Relaxed structures: amorphous Si69La12Ca10P9 oxide

A learned potential made each cell by melting and quenching, and DFT then relaxed it at 0 K.

A cell of the glass, with its volume free (Ca3La5O66P3Si24), relaxed in r2SCAN+rVV10:
101
Lattice="11.1833 0 0 0 11.1833 0 0 0 11.1833" pbc="T T T"
O 6.531 6.228 0.053
O 1.733 6.883 0.214
Si 4.984 5.929 0.324
O 8.31 8.094 0.325
O 0.688 9.358 0.286
Si 6.211 0.162 0.421
O 4.806 4.323 0.393
Si 2.309 9.62 0.445
O 2.434 0.045 0.517
O 6.522 1.696 0.861
O 7.513 10.538 0.903
Si 3.681 0.912 1.084
Si 10.194 2.073 1.414
O 4.88 11.054 1.377
Si 8.072 9.171 1.509
O 4.508 6.653 1.675
O 3.016 8.979 1.75
O 8.701 2.507 1.862
La 0.423 7.408 2.041
O 10.683 0.653 2.088
O 9.528 9.402 2.21
Si 7.182 2.193 2.267
O 10.996 3.262 2.256
O 3.349 1.835 2.373
O 6.987 8.565 2.515
O 6.276 3.55 2.564
Si 3.699 7.714 2.559
Si 10.564 10.476 2.944
O 8.898 5.094 3.191
O 0.686 9.561 3.182
Si 10.402 4.353 3.288
O 2.393 7.138 3.275
O 0.306 5.505 3.447
O 7.16 1.274 3.567
O 4.673 8.306 3.714
P 3.272 1.999 3.932
Si 5.635 3.785 4.019
Si 6.301 8.54 3.986
O 2.317 3.149 4.197
O 4.731 2.379 4.392
O 4.708 5.006 4.406
O 10.041 10.965 4.428
O 2.773 0.73 4.57
O 9.853 3.61 4.746
Si 8.495 4.634 4.733
Ca 2.33 5.453 4.757
O 6.98 7.295 4.79
O 6.375 9.898 4.795
Ca 2.395 9.392 4.861
O 7.036 3.909 4.962
O 9.09 8.648 5.153
La 6.967 0.579 5.737
Si 9.831 9.978 5.749
La 0.694 2.206 5.809
O 8.591 5.806 5.836
O 2.588 7.441 5.997
Si 8.327 7.465 6.033
O 0.191 9.629 6.249
Ca 5.799 5.82 6.256
O 0.681 4.789 6.392
O 8.958 10.86 6.766
O 2.578 10.35 7.03
O 2.596 2.686 7.07
O 7.101 7.726 7.132
O 3.432 5.298 7.176
O 9.529 7.623 7.28
Si 3.156 6.951 7.381
O 0.408 0.693 7.54
O 5.457 1.84 7.455
Si 1.033 10.387 7.453
O 5.639 9.989 7.584
O 6.281 4.241 7.674
O 4.675 7.505 7.664
O 10.67 3.154 7.768
P 0.2 4.492 7.801
O 7.818 2.219 7.91
Si 2.873 3.958 7.98
Si 5.973 8.485 8.001
P 6.444 2.835 8.137
O 10.506 5.52 8.486
La 4.133 0.195 8.566
O 1.457 4.411 8.726
Si 9.738 6.938 8.696
O 2.208 7.152 8.672
O 0.888 9.754 8.925
La 9.686 1.209 9.033
O 3.825 3.662 9.219
O 8.37 6.504 9.434
O 6.414 8.292 9.566
O 6.154 2.812 9.701
O 10.592 7.802 9.764
Si 10.971 9.355 10.052
O 9.762 10.357 10.072
O 5.792 11.157 10.094
Si 2.708 7.305 10.211
O 4.107 6.487 10.274
Si 4.743 3.203 10.443
Si 7.391 7.312 10.42
O 3.075 8.947 10.355
O 3.963 1.894 11.004
O 10.386 2.074 11.025

A cell of the glass, with its volume free (Ca4La3O64P3Si24), relaxed in r2SCAN+rVV10:
98
Lattice="11.2812 0 0 0 11.2812 0 0 0 11.2812" pbc="T T T"
Si 2.606 5.237 0.026
O 0.519 8.194 0.009
O 7.7 2.905 0.192
Si 0.097 6.628 0.241
O 5.598 9.558 0.281
O 8.386 0.504 0.424
Ca 3.622 0.159 0.854
O 3.432 4.223 0.914
O 1.368 5.838 0.868
Si 4.609 3.108 1.046
O 2.552 9.399 1.054
O 10.105 6.432 1.217
P 1.115 9.001 1.224
O 0.194 10.269 1.216
O 5.89 3.961 1.58
Si 7.417 3.397 1.747
P 5.936 9.583 1.838
O 8.484 4.606 2.066
O 7.378 9.16 2.077
O 3.929 2.132 2.228
O 5.636 11.018 2.202
O 10.299 1.113 2.413
Si 9.833 5.397 2.442
O 0.917 8.153 2.461
O 5.029 8.566 2.521
Si 0.078 11.258 2.529
O 11.238 4.593 2.666
O 1.659 0.328 2.889
O 7.474 2.28 2.852
La 8.166 0.189 3.031
Si 3.377 2.556 3.692
O 1.787 3.006 3.694
Si 1.047 4.418 3.847
Ca 6.672 7.625 3.824
La 2.937 8.1 3.77
O 10.848 10.247 3.764
O 9.574 6.103 3.914
O 2.303 5.448 4.132
O 4.287 3.77 4.194
O 4.751 6.443 4.188
Si 2.14 0.195 4.485
O 3.321 1.298 4.697
Si 3.893 5.242 4.77
O 6.915 9.614 4.789
O 2.642 10.036 4.8
O 0.055 4.458 5.188
Si 10.674 10.945 5.229
O 9.259 0.379 5.3
O 0.758 0.649 5.334
Si 10.26 5.731 5.367
O 11.106 6.961 5.94
O 2.441 7.418 5.932
Si 6.445 9.861 6.293
O 4.064 5.081 6.371
O 9.077 5.307 6.355
O 10.834 9.909 6.452
O 5.118 8.918 6.59
Ca 0.692 2.49 6.784
Si 1.21 7.106 6.849
O 6.246 0.069 6.879
O 6.615 5.443 7.198
O 7.714 9.269 7.254
Ca 8.392 0.459 7.412
O 9.787 2.158 7.476
Si 5.186 4.657 7.475
O 5.398 3.098 7.589
Si 8.155 5.498 7.683
O 1.288 5.709 7.728
O 3.065 10.254 7.721
O 2.327 1.488 7.854
Si 4.186 9.132 7.9
O 0.88 8.229 7.977
Si 11.254 9.542 7.971
O 8.479 6.951 8.337
O 3.686 7.715 8.501
Si 8.422 8.557 8.525
Si 2.214 0.087 8.633
Si 9.692 3.104 8.749
O 11.189 3.775 8.705
O 8.578 4.3 8.702
O 9.856 9.26 8.727
O 0.678 10.798 8.694
La 4.988 1.296 8.788
O 4.646 5.247 8.9
Si 0.769 5.076 9.111
O 5.225 9.742 9.063
O 7.391 1.296 9.502
Si 4.379 6.685 9.542
O 7.662 9.023 9.885
O 3.015 0.199 10.012
O 2.006 4.516 9.983
O 11.12 6.048 10.025
O 9.58 2.215 10.133
O 5.767 7.341 10.052
Si 6.091 8.914 10.165
P 8.228 1.625 10.752
O 3.464 6.519 10.852
O 4.799 2.105 11.109

A cell of the glass, with its volume free (Ca3La5O66P3Si24), relaxed in r2SCAN+rVV10:
101
Lattice="11.2258 0 0 0 11.2258 0 0 0 11.2258" pbc="T T T"
O 11.118 8.143 0.02
O 4.251 8.924 0.288
O 3.524 1.499 0.445
O 5.197 6.662 0.529
O 7.315 9.718 0.47
Si 8.791 5.531 0.693
Si 6.266 3.839 1.028
O 7.282 5.145 1.076
O 4.785 4.418 1.506
O 3.02 6.488 1.756
Ca 11.102 9.824 1.769
Si 2.921 1.381 1.92
O 1.51 2.241 1.917
Si 4.548 5.967 1.892
O 9.487 5.697 2.131
Si 7.161 9.747 2.076
O 0.754 5.533 2.207
O 10.693 0.769 2.339
O 6.472 2.863 2.342
O 10.568 3.284 2.495
O 2.654 11.123 2.456
O 6.249 11.051 2.542
Si 1.75 6.679 2.748
O 1.455 8.259 2.678
La 3.863 9.124 2.734
O 8.702 9.89 2.711
P 0.203 1.981 2.76
Si 10.676 4.876 2.838
O 6.415 8.54 2.795
O 3.888 2.147 3.025
O 5.011 6.526 3.304
Si 5.368 2.7 3.526
O 0.599 1.993 4.229
Si 5.956 11.176 4.177
O 2.09 6.171 4.258
Si 8.696 9.887 4.369
O 5.873 1.529 4.539
O 5.117 3.979 4.488
O 10.692 5.082 4.46
O 4.563 10.452 4.51
O 8.291 5.454 4.773
La 6.691 7.084 4.89
O 7.236 10.503 4.902
O 8.641 8.393 4.986
O 9.807 10.706 5.137
La 2.666 1.061 5.338
P 9.504 4.966 5.501
O 1.358 10.409 5.628
Si 2.473 6.435 5.797
Ca 10.304 1.511 5.98
Si 4.972 4.475 6.044
O 2.561 8.055 5.959
O 9.44 3.602 6.084
O 3.888 5.722 6.078
Si 1.463 9.13 6.543
O 6.337 5.047 6.659
O 9.876 6.01 6.65
O 1.301 5.955 6.845
O 1.066 2.183 6.928
O 4.344 3.207 6.866
O 0.069 8.267 6.874
O 3.643 0.344 7.156
La 8.853 9.523 7.249
O 6.833 8.041 7.253
O 8.461 0.646 7.441
Si 11.187 6.683 7.398
O 4.502 9.18 7.911
O 1.985 9.578 8.063
Si 3.441 10.383 8.152
Si 1.242 2.778 8.4
Si 5.928 8.663 8.41
Si 4.029 3.425 8.487
O 2.478 3.786 8.582
Si 8.913 1.074 8.897
O 10.464 0.503 8.966
O 11.209 3.672 8.99
O 4.893 4.662 8.997
La 6.999 4.756 9.022
O 10.9 6.684 8.987
O 8.858 2.712 9.143
O 6.746 9.921 9.052
O 4.417 2.052 9.24
O 9.377 8.759 9.249
O 1.513 1.561 9.476
O 5.697 7.646 9.686
O 3.462 10.849 9.717
Si 10.116 3.238 10.093
O 3.255 7.185 10.066
Si 10.089 7.644 10.135
O 8.19 0.457 10.197
Si 0.284 0.814 10.23
Si 4.245 0.922 10.357
Ca 1.837 8.946 10.405
Si 6.957 10.707 10.468
P 4.507 7.613 10.749
O 5.665 0.342 10.838
O 6.476 3.302 10.786
O 8.861 6.763 10.865
O 10.676 2.022 10.996
O 9.502 4.372 11.027
O 0.716 10.811 11.115

A cell of the glass, with its volume free (Ca4La4O68P4Si24), relaxed in r2SCAN+rVV10:
104
Lattice="11.2921 0 0 0 11.2921 0 0 0 11.2921" pbc="T T T"
O 7.098 10.434 0.136
P 7.718 8.962 0.297
Ca 0.995 9.329 0.374
O 7.643 1.803 0.523
O 6.571 8.137 0.724
O 4.245 1.321 0.94
O 0.07 5.416 0.931
O 8.954 9.022 1.156
O 2.798 10.356 1.344
O 11.128 0.229 1.44
O 5.088 6.1 1.365
O 6.248 3.782 1.5
La 2.241 4.962 1.468
Ca 4.429 8.427 1.527
Si 3.245 0.504 1.868
Si 7.166 2.541 1.866
O 1.964 1.633 2.146
O 2.363 7.317 2.073
Si 5.565 4.955 2.422
O 0.2 8.819 2.515
Si 0.584 0.987 2.7
O 8.457 3.053 2.731
O 6.411 1.435 2.761
O 4.253 4.385 3.128
O 10.835 2.07 3.247
Si 1.412 8.006 3.181
O 7.206 10.096 3.165
O 6.805 5.557 3.274
O 3.523 0.25 3.537
La 9.395 9.356 3.476
Si 7.025 0.264 3.701
O 4.953 7.97 3.669
Si 9.333 2.213 3.785
O 1.45 4.274 3.844
O 0.951 0.013 3.948
O 8.623 0.765 4.021
O 2.318 9.072 4.073
O 0.707 6.862 4.164
Ca 3.214 2.921 4.396
O 8.706 7.318 4.355
Si 2.407 10.639 4.39
Si 7.517 6.281 4.503
Si 0.932 5.387 4.846
O 6.096 0.389 5.008
P 5.071 7.812 5.128
O 9.449 2.967 5.219
O 8.126 5.057 5.461
O 10.648 5.126 5.507
O 6.29 6.85 5.454
O 5.352 2.874 5.741
O 3.786 7.341 5.81
O 5.502 9.108 5.859
O 9.984 9.654 5.937
P 9.394 4.303 5.992
O 2.721 10.932 5.952
O 1.866 5.605 6.14
Si 5.856 1.396 6.211
Ca 10.477 7.483 6.372
O 3.132 3.22 6.694
O 4.898 5.124 6.691
O 1.271 8.066 6.741
Si 2.446 7.019 6.78
P 4.531 3.705 6.948
O 7.239 1.547 7.009
O 4.715 0.813 7.176
O 9.23 4.146 7.437
Si 10.255 10.282 7.382
Si 3.494 11.071 7.367
Si 5.657 9.159 7.532
O 0.36 11.098 7.535
O 6.814 10.278 7.734
O 9.184 0.102 7.884
Si 7.619 0.345 8.019
O 4.181 9.74 7.958
La 6.886 5.685 8.06
O 8.954 6.959 8.099
O 5.995 7.763 8.141
O 5.158 3.286 8.285
O 3.017 6.751 8.273
O 2.609 0.523 8.541
O 10.278 9.112 8.532
Si 0.992 0.654 8.725
O 0.542 2.212 8.721
Si 9.44 7.923 9.275
O 7.191 0.894 9.485
O 11.103 4.633 9.699
Si 2.726 7.363 9.753
O 2.173 8.816 9.953
Si 0.423 3.179 10.052
O 8.206 8.593 10.13
O 0.6 0.113 10.249
La 3.997 2.444 10.218
O 6.358 5.59 10.216
O 10.468 7.202 10.326
O 1.675 6.304 10.496
O 4.121 7.16 10.625
Si 0.092 5.904 10.707
O 9.37 0.113 10.807
O 1.852 3.184 10.785
Si 7.811 0.498 10.913
O 4.037 4.538 11.01
Si 5.018 5.834 11.014
O 10.694 2.374 11.082
Si 10.754 0.784 11.228

A cell of the glass, with its volume free (Ca4La3O64P3Si24), relaxed in r2SCAN+rVV10:
98
Lattice="11.0209 0 0 0 11.0209 0 0 0 11.0209" pbc="T T T"
O 4.877 0.065 0.147
Si 8.907 5.889 0.275
Si 6.885 8.129 0.518
Ca 0.651 4.022 0.555
O 8.316 7.347 0.572
O 7.006 9.729 0.606
O 1.509 10.111 0.743
O 3.593 5.739 1.101
O 2.805 3.121 1.22
O 5.413 3.814 1.289
Si 2.771 7.117 1.329
Si 6.917 4.348 1.432
Ca 10.816 0.536 1.475
O 9.701 5.151 1.508
La 3.244 0.562 1.606
Si 3.859 4.232 1.68
O 6.055 7.673 1.846
O 8.986 10.576 2.014
Ca 7.193 0.975 2.089
O 10.504 2.823 2.126
O 7.912 3.21 2.074
O 3.489 8.288 2.216
O 1.453 6.66 2.265
O 7.137 5.516 2.5
Si 9.408 3.875 2.602
O 5.07 0.338 3.136
Si 6.917 7.046 3.099
O 8.291 7.96 3.108
O 1.236 0.962 3.169
Si 8.658 9.552 3.184
O 3.846 4.397 3.317
Si 3.495 8.541 3.816
O 7.291 10.222 3.792
Si 1.42 6.612 3.896
O 9.254 4.441 4.091
O 10.008 9.607 4.097
O 2.429 9.719 4.165
Si 5.73 10.383 4.236
O 4.941 8.973 4.326
O 1.494 5.084 4.447
O 6.371 6.716 4.538
O 2.805 7.229 4.486
Si 1.151 1.594 4.628
Si 2.885 4.189 4.603
O 0.048 7.188 4.559
O 2.305 2.728 4.732
O 6.79 2.319 5.005
O 10.721 2.118 5.252
Si 10.411 8.565 5.25
La 7.003 4.648 5.39
Si 1.899 10.039 5.686
O 5.927 10.939 5.745
O 1.617 0.572 5.806
O 3.805 4.614 5.866
Si 6.965 1.136 6.053
O 9.078 8.259 6.063
O 0.581 9.21 6.097
La 10.456 5.121 6.231
O 8.558 0.759 6.265
Si 9.703 1.905 6.524
O 3.054 9.596 6.69
O 8.958 3.283 6.898
O 8.315 5.964 6.898
O 4.174 2.341 7.078
Si 4.354 3.994 7.268
O 1.21 4.144 7.309
Si 8.26 7.528 7.273
O 5.877 4.352 7.493
O 6.748 8.084 7.456
O 6.437 1.45 7.621
O 10.627 1.458 7.848
O 0.032 6.736 7.77
P 4.956 1.568 8.182
Si 3.451 9.812 8.224
O 4.22 0.243 8.282
O 3.35 4.302 8.524
O 4.454 8.628 8.568
P 1.811 4.142 8.684
O 8.948 7.934 8.689
Si 6.043 8.624 8.803
Si 10.398 7.291 9.111
O 1.456 2.64 9.22
Ca 7.493 3.01 9.225
O 2.216 9.821 9.231
O 6.522 10.142 9.152
P 10.961 1.998 9.276
O 5.118 2.32 9.441
O 10.019 3.108 9.69
O 1.407 5.063 9.768
O 0.12 8.435 10.005
O 9.966 6.022 10.112
O 6.228 7.688 10.127
O 0.084 0.906 10.267
Si 1.518 9.09 10.515
Si 6.387 10.895 10.606
O 7.292 1.195 10.784
O 2.399 7.763 10.945
O 7.612 4.825 11.018

A cell of the glass, with its volume free (Ca3La5O66P3Si24), relaxed in r2SCAN+rVV10:
101
Lattice="11.2512 0 0 0 11.2512 0 0 0 11.2512" pbc="T T T"
O 7.481 3.43 0.141
Si 2.918 2.474 0.261
O 3.742 3.844 0.295
Si 10.727 9.498 0.323
O 3.887 1.176 0.437
Si 2.35 8.483 0.493
Si 7.278 1.918 0.556
Si 10.08 4.437 0.69
Si 8.991 7.127 0.677
O 8.593 0.981 0.822
O 7.379 7.012 0.786
O 0.76 8.6 0.751
La 6.116 4.884 1.109
O 3.032 7.125 1.059
O 3.062 9.804 1.145
La 5.743 8.776 1.16
O 1.716 2.38 1.338
O 0.348 4.657 1.351
O 10.09 10.205 1.637
O 7.423 10.039 1.701
O 6.378 1.969 1.917
Si 8.698 10.964 1.927
O 9.136 4.574 2.076
O 9.621 7.123 2.175
Si 1.081 3.541 2.263
O 4.789 11.139 2.579
Si 3.486 10.138 2.7
Si 5.328 1.35 2.963
O 4.08 2.37 3.043
O 2.276 4.297 3.077
O 4.774 4.977 3.073
Si 9.295 5.843 3.149
O 4.164 8.766 3.184
O 0.084 2.858 3.338
O 8.739 0.284 3.446
O 2.275 10.859 3.473
Si 3.783 3.859 3.605
La 2.721 6.859 3.729
O 1.259 8.503 4.026
O 10.658 5.687 4.074
O 8.021 6.033 4.057
O 6.106 1.333 4.391
Si 1.232 10.026 4.441
O 10.99 10.63 4.394
Si 9.63 0.137 4.788
Si 0.023 2.598 4.932
O 3.601 3.708 5.226
O 10.064 1.624 5.295
O 1.467 2.058 5.441
O 4.011 6.65 5.543
P 11.159 5.487 5.558
O 1.336 5.877 5.599
O 6.565 8.597 5.583
Si 5.506 1.097 5.849
O 3.907 1.191 5.82
O 10.986 3.942 5.793
O 1.832 10.333 5.93
Si 2.92 2.464 6.001
O 8.812 10.689 6.007
La 7.877 6.702 6.264
O 5.786 10.866 6.423
O 7.672 4.132 6.491
O 10.23 6.12 6.564
P 5.954 9.322 6.74
O 6.185 2.084 6.956
Si 4.264 7.123 7.005
O 4.508 8.788 7.01
Si 9.43 10.103 7.449
Si 1.223 10.37 7.4
O 10.936 10.834 7.425
O 9.413 8.518 7.478
O 2.87 2.682 7.614
P 7.194 3.225 7.565
O 5.617 6.398 7.594
O 1.296 8.88 7.992
O 6.727 9.319 8.019
O 3.145 6.899 8.167
O 1.941 0.273 8.295
O 8.167 2.371 8.348
O 6.226 3.993 8.537
Ca 6.826 0.275 8.56
Si 2.859 1.512 8.741
O 8.858 10.938 8.72
O 7.847 6.117 8.751
Si 6.327 5.646 8.901
Ca 10.038 6.86 8.918
Si 1.954 7.754 8.909
O 4.337 0.93 9.13
O 0.988 6.634 9.495
La 10.299 1.288 9.655
O 2.177 2.218 10.042
O 5.428 5.833 10.233
O 2.708 8.511 10.15
Ca 3.073 5.684 10.472
O 11.074 10.617 10.498
Si 4.873 0.461 10.639
O 6.356 1.196 10.66
O 5.218 10.178 10.691
O 10.193 3.156 11.012
O 9.59 8.378 11.049
O 9.642 5.815 11.132
